Relaxed structures from a DFT study of the gas-phase silylation RuCl4 + Si2H6 → Ru(SiH3)Cl3 + SiH3Cl

They can include metastable forms and fragments. Learned potentials proposed many of the starting structures.

A free molecule (3 Cl, 3 H, 1 Ru and 1 Si atoms, triplet), relaxed in ωB97X-D3(BJ):
8
pbc="F F F"
Ru 0.027 1.351 0.088
Cl 1.528 0.875 1.616
Cl 1.241 1.547 -1.733
Cl -1.838 1.416 1.25
Si -0.196 -0.971 -0.246
H -1.227 -1.11 -1.304
H -0.638 -1.593 1.018
H 1.104 -1.516 -0.689

A free molecule (3 Cl, 3 H, 1 Ru and 1 Si atoms, singlet), relaxed in ωB97X-D3(BJ):
8
pbc="F F F"
Ru 0.199 1.23 0.262
Cl 1.668 0.826 1.789
Cl 0.848 1.707 -1.74
Cl -1.85 1.597 0.83
Si -0.16 -0.992 -0.211
H -1.181 -1.097 -1.283
H -0.64 -1.672 1.017
H 1.116 -1.599 -0.664
